Relaxed surfaces of SnTa2Zr4O14 (C2/c)

Miller indices refer to the conventional cell with roughly a = 37.7 Å, b = 5.1 Å, c = 5.4 Å, beta = 95.0°. A slab's termination, or an adsorbate's site, needn't be the most stable one. Unless it was free, the lattice is the bulk crystal's, which may come from another functional.

A (31-1) slab (84 O, 6 Sn, 12 Ta and 24 Zr atoms), relaxed in r2SCAN with the first 49 atoms held:
126
Lattice="7.4197 0 0 1.1411 19.3791 0 0 0 27.3026" pbc="T T F"
O 6.985 10.903 11.418
Zr 5.295 12.039 11.463
O 4.991 17.764 11.549
Zr 1.33 12.103 11.727
O 4.981 5.866 11.764
O 8.001 16.456 11.906
O 1.463 19.176 12.234
O 6.279 3.723 12.607
O 4.414 10.552 12.605
Ta 0.668 4.186 12.672
Ta 4.312 4.203 12.741
O 1.562 2.518 12.775
Zr 3.615 14.761 12.793
O 7.573 6.146 12.92
O 2.574 5.205 12.969
Zr 7.095 14.819 13.031
O 3.822 8.095 13.124
O 7.765 8.636 13.13
O 5.193 13.357 13.117
O 1.716 13.898 13.123
Zr 5.863 7.174 13.216
O 5.385 15.847 13.327
O 2.964 16.789 13.278
O 2.835 0.096 13.472
Zr 1.923 7.232 13.454
Ta 1.226 17.79 13.506
O 1.124 11.441 13.642
Ta 4.87 17.807 13.575
O 6.678 18.27 13.64
O 4.075 2.818 14.013
O 4.956 5.537 14.341
Zr 4.208 9.89 14.52
O 7.977 16.127 14.483
O 0.547 4.229 14.698
Sn 2.399 1.721 14.834
O 5.863 8.513 14.849
Zr 7.663 9.954 14.784
O 5.973 11.09 14.829
O 2.3 9.075 14.944
O 7.177 13.789 14.902
Sn 5.937 1.764 15.012
O 3.504 11.774 15.017
O 3.614 14.352 14.997
Zr 1.814 12.91 15.062
O 1.51 18.635 15.148
Zr 5.269 12.974 15.326
O 1.5 6.737 15.363
O 4.521 17.328 15.504
O 4.261 0.668 15.833
O 7.219 2.552 7.444
Sn 5.41 0.123 7.731
O 0.924 5.216 8.232
O 4.045 15.625 8.501
O 5.021 18.396 8.638
O 2.353 2.993 8.785
Ta 0.336 3.435 8.846
O 4.933 1.751 8.968
O 1.33 15.487 9.104
O 3.661 5.334 9.18
Ta 4.077 3.409 9.308
O 5.932 4.378 9.303
Zr 7.101 14.134 9.437
O 3.962 7.759 9.542
O 1.372 12.992 9.483
O 5.259 13.283 9.503
Zr 3.268 14.091 9.49
O 7.56 18.701 9.543
Zr 1.81 6.222 9.637
O 7.373 7.457 9.562
O 6.422 16.063 9.779
Ta 4.555 17.048 9.782
Zr 5.441 6.494 9.879
O 2.652 17.634 10.001
O 4.598 10.661 10.095
Ta 8.313 17.051 10.103
O 0.176 2.053 10.311
O 1.064 4.759 10.812
O 3.699 15.42 10.933
Zr 7.721 8.944 11.029
Zr 3.788 9.199 11.047
O 1.958 10.265 11.01
Sn 6.002 0.951 11.07
O 3.886 3.248 11.166
O 1.928 7.67 11.273
Sn 2.001 0.937 11.351
O 5.797 8.202 11.413
O 3.276 12.957 11.359
O 7.127 13.545 11.383
Ta 4.727 5.105 16.173
O 0.857 11.421 16.239
O 2.921 4.601 16.282
Ta 0.982 5.044 16.48
O 5.414 3.391 16.589
Zr 7.457 15.673 16.552
O 6.479 6.036 16.658
O 7.752 8.949 16.68
O 4.236 9.383 16.688
O 1.614 14.192 16.71
O 5.607 14.644 16.736
Zr 3.775 15.844 16.802
Zr 2.331 7.961 16.898
O 4.17 6.826 17.027
Zr 5.856 8.14 17.009
O 7.041 17.703 16.962
Ta 1.462 18.653 16.996
O 6.932 0.945 17.248
O 5.144 12.142 17.247
O 1.884 16.685 17.202
Ta 5.206 18.738 17.321
O 3.213 19.1 17.423
O 0.505 3.668 17.595
O 1.501 6.423 17.803
Zr 0.676 10.626 18.082
O 4.71 16.97 18.057
O 2.423 11.888 18.331
Sn 6.34 2.575 18.449
Zr 4.174 10.734 18.429
O 2.297 9.401 18.474
O 6.063 9.561 18.511
Zr 1.694 13.737 18.634
O 3.63 14.448 18.599
O 7.376 14.895 18.6
O 4.634 0.307 18.682
Zr 5.622 13.528 18.672
O 7.448 12.37 18.965
O 4.799 12.054 19.762
